Relaxed surfaces of Ir4Sb9As3 (R3)

Miller indices refer to the conventional cell with roughly a = 12.9 Å, c = 7.8 Å. A slab's termination, or an adsorbate's site, needn't be the most stable one. Unless it was free, the lattice is the bulk crystal's, which may come from another functional.

A (02-21) slab (9 As, 12 Ir and 27 Sb atoms), relaxed in r2SCAN+rVV10 with the first 16 atoms held:
48
Lattice="9.0994 0 0 -0.0343 9.0994 0 0 0 26.6668" pbc="T T F"
Sb 3.203 1.411 11.717
As 5.919 1.386 11.71
Sb 3.078 7.553 11.715
Sb 5.873 7.678 11.711
As 9.049 1.369 13.135
As 1.363 4.505 13.124
Sb 7.656 4.506 13.101
Sb 9.033 7.752 13.161
Ir 6.814 2.174 13.905
Ir 2.139 2.272 13.931
Ir 2.148 6.697 14.03
Ir 6.773 6.799 14.007
Sb 4.493 3.095 14.752
Sb 4.478 5.889 14.878
Sb 2.957 9.054 14.856
Sb 5.915 9.055 14.957
Sb 7.33 2.857 7.001
Sb 7.815 5.794 7.178
As 1.443 5.958 7.157
Sb 1.106 3.3 7.29
Sb 3.193 9.038 8.426
Sb 4.517 3.283 8.741
As 5.768 9.014 8.814
As 4.519 5.771 9.095
Ir 6.704 6.78 9.349
Ir 2.23 2.24 9.406
Ir 2.302 6.71 9.364
Ir 6.732 2.102 9.486
Sb 9.061 7.623 10.17
Sb 9.068 1.308 10.299
Sb 7.581 4.457 10.266
Sb 1.391 4.499 10.395
Sb 7.635 3.015 16.228
Sb 1.338 3.14 16.235
As 1.339 5.892 16.217
Sb 7.709 5.911 16.244
Sb 4.476 3.197 17.7
As 4.454 5.896 17.653
As 5.859 9.044 17.736
Sb 3.124 9.054 17.761
Ir 2.179 6.659 18.284
Ir 6.749 2.207 18.435
Ir 2.173 2.294 18.448
Ir 6.671 6.744 18.369
Sb 9.005 7.669 18.952
Sb 9.029 1.268 19.107
Sb 1.355 4.517 19.454
Sb 7.45 4.499 19.451

A (02-21) slab (9 As, 12 Ir and 27 Sb atoms), relaxed in r2SCAN+rVV10 with the first 16 atoms held:
48
Lattice="9.0994 0 0 -0.0343 9.0994 0 0 0 26.585" pbc="T T F"
As 4.5 5.936 11.744
Sb 3.106 9.073 11.71
As 5.913 9.072 11.732
Sb 4.517 3.22 11.769
Ir 2.264 6.74 12.514
Ir 6.688 6.839 12.54
Ir 6.732 2.164 12.638
Ir 2.258 2.266 12.616
Sb 9.042 7.662 13.361
Sb 9.062 1.357 13.486
Sb 7.541 4.521 13.465
Sb 1.399 4.522 13.566
Sb 3.203 1.411 14.875
As 5.919 1.386 14.868
Sb 3.078 7.553 14.874
Sb 5.873 7.678 14.87
Sb 7.695 4.525 7.148
As 1.4 4.53 7.323
Sb 9.061 7.831 7.488
As 9.083 1.328 7.649
Ir 6.942 2.259 8.128
Ir 2.084 2.356 8.118
Ir 6.845 6.755 8.143
Ir 2.101 6.646 8.231
Sb 4.527 3.106 8.792
Sb 3.027 9.075 8.803
Sb 4.504 5.91 8.932
Sb 5.919 9.069 8.931
Sb 7.744 5.966 10.346
Sb 7.671 3.067 10.389
Sb 1.37 3.191 10.376
As 1.372 5.941 10.368
As 9.022 1.394 16.313
As 1.335 4.545 16.298
Sb 7.683 4.499 16.296
Sb 9.014 7.799 16.327
Ir 6.796 2.174 17.045
Ir 2.085 2.304 17.126
Ir 2.126 6.748 17.197
Ir 6.794 6.81 17.193
Sb 4.476 3.23 17.472
Sb 4.485 5.837 17.833
Sb 3.059 9.095 17.892
Sb 5.877 9.081 18.269
Sb 7.917 5.735 19.278
Sb 1.191 3.26 19.396
As 1.447 5.982 19.444
Sb 7.403 2.868 19.549

A (11-20) slab (6 As, 8 Ir and 18 Sb atoms), relaxed in r2SCAN+rVV10 with the first 11 atoms held:
32
Lattice="7.8506 0 0 2.6169 7.4436 0 0 0 26.3342" pbc="T T F"
Sb 0.907 0.666 11.582
Ir 6.453 1.923 11.586
Ir 3.836 5.491 11.637
As 4.211 3.022 11.664
Sb 7.818 3.88 12.636
Sb 6.141 6.117 12.728
Sb 2.668 1.916 13.606
Sb 6.141 0.661 13.881
Sb 2.668 5.727 13.952
Ir 1.309 3.722 14.879
Ir 3.836 0.03 14.968
Sb 3.435 4.383 7.279
Sb 7.842 5.585 7.313
Sb 5.277 2.095 7.421
Ir 4.047 0.006 8.495
Ir 9.057 3.853 8.67
Sb 5.141 5.394 9.341
As 6.77 3.151 9.439
Sb 2.617 1.891 9.64
As 9.453 5.012 10.689
Sb 7.914 7.247 10.659
Sb 7.87 1.7 15.838
As 4.231 6.912 15.841
Sb 7.744 5.528 16.209
As 4.125 1.259 17.112
Sb 2.59 3.474 17.152
Ir 3.798 5.697 17.819
Ir 6.425 1.684 17.883
Sb 5.859 4.185 17.869
As 9.508 6.773 17.93
Sb 2.586 0.108 19.064
Sb 8.657 2.364 19.162

A (10-11) slab (6 As, 8 Ir and 18 Sb atoms), relaxed in r2SCAN+rVV10 with the first 12 atoms held:
32
Lattice="7.8902 0 0 -2.6432 7.4343 0 0 0 26.1893" pbc="T T F"
Sb 3.693 1.343 10.604
Ir 1.341 1.9 11.61
Sb 1.637 4.502 11.585
Ir 3.936 5.73 11.554
Sb -1.565 6.755 11.683
As 5.312 0.186 12.584
Sb 6.889 2.397 12.607
As 0.032 5.649 13.582
Sb 4.358 4.443 13.803
Sb 2.594 2.067 13.875
Ir 3.986 0.026 14.695
Ir -1.166 3.816 14.783
Sb 1.806 0.64 7.195
Sb 5.214 5.795 7.334
As 5.266 1.934 7.445
Ir 4.135 0.179 8.44
Ir 6.424 3.678 8.387
Sb 0.113 1.705 9.269
Sb 0.078 5.59 9.427
As 3.731 6.894 9.353
Sb 5.209 3.685 10.577
As 1.034 3.243 15.738
Sb 2.629 5.482 15.771
Sb 5.449 1.829 15.97
Sb 0.024 7.402 16.981
Sb -1.508 5.048 17.076
Ir 1.34 2.095 17.766
Sb 7.174 0.614 17.851
Ir 3.962 5.591 17.899
Sb 3.734 3.029 18.046
As 0.143 3.911 18.891
Sb 1.652 6.119 19.041

A (12-32) slab (12 As, 16 Ir and 36 Sb atoms), relaxed in r2SCAN+rVV10 with the first 22 atoms held:
64
Lattice="9.0994 0 0 -4.5154 14.4037 0 0 0 26.1252" pbc="T T F"
Ir 2.32 14.309 11.042
Ir -2.104 14.303 11.144
Sb 4.622 5.411 12
Sb 1.593 10.149 12.117
Sb 0.057 0.414 12.186
Sb -1.365 10.245 12.151
Ir 6.952 4.349 12.494
As -1.335 6.711 12.469
Sb 1.381 6.709 12.495
Sb 6.021 1.883 12.566
Ir 2.326 4.295 12.584
Sb 3.227 1.839 12.684
As 4.634 8.067 12.908
As -1.329 12.824 13.002
Sb 1.478 12.802 12.996
Sb 0.067 3.188 13.217
Ir -2.23 8.539 13.917
Ir 2.445 8.533 14.018
Sb 4.656 14.044 14.874
Sb 6.143 4.379 14.992
Sb 3.185 4.475 15.025
Sb 0.091 9.048 15.061
As 0.059 5.485 7.406
Ir 2.151 5.667 8.378
Ir 7.139 5.568 8.519
Sb 1.57 1.332 9.022
Sb 7.732 1.522 9.101
Sb 0.083 11.23 9.1
Sb 4.627 6.111 9.202
Sb 1.485 7.689 9.726
Ir 2.371 10.155 9.749
Sb -1.32 7.611 9.85
Ir -2.163 10.063 9.778
Sb -3.249 12.351 9.876
As 3.305 12.334 9.997
Sb 1.443 4.005 10.137
As 7.807 4.052 10.198
Sb 4.634 8.885 10.207
As 0.089 13.695 10.236
Ir -2.114 12.993 15.348
As 3.225 0.934 15.354
Sb 5.929 0.929 15.373
Sb -3.025 10.546 15.393
Sb 3.266 10.488 15.523
Ir 2.351 12.918 15.465
As 0.127 2.262 15.774
As 3.269 7.074 15.804
Sb 6.013 7.064 15.849
Sb 0.084 11.764 16.306
Ir 2.352 2.765 16.802
Ir 7.005 2.76 16.891
Sb 0.127 8.033 17.696
Sb -3.011 13.007 17.842
Ir 2.537 7.235 18.043
Sb 3.163 12.985 17.972
Sb 4.663 3.227 18.072
Sb 1.478 4.863 18.086
As 3.302 9.553 18.064
Sb -1.223 4.825 18.236
Ir -2.222 7.204 18.213
Sb 5.991 9.683 18.15
As 8.051 1.174 18.395
Sb 1.562 1.331 18.903
Sb 4.667 6.023 18.883
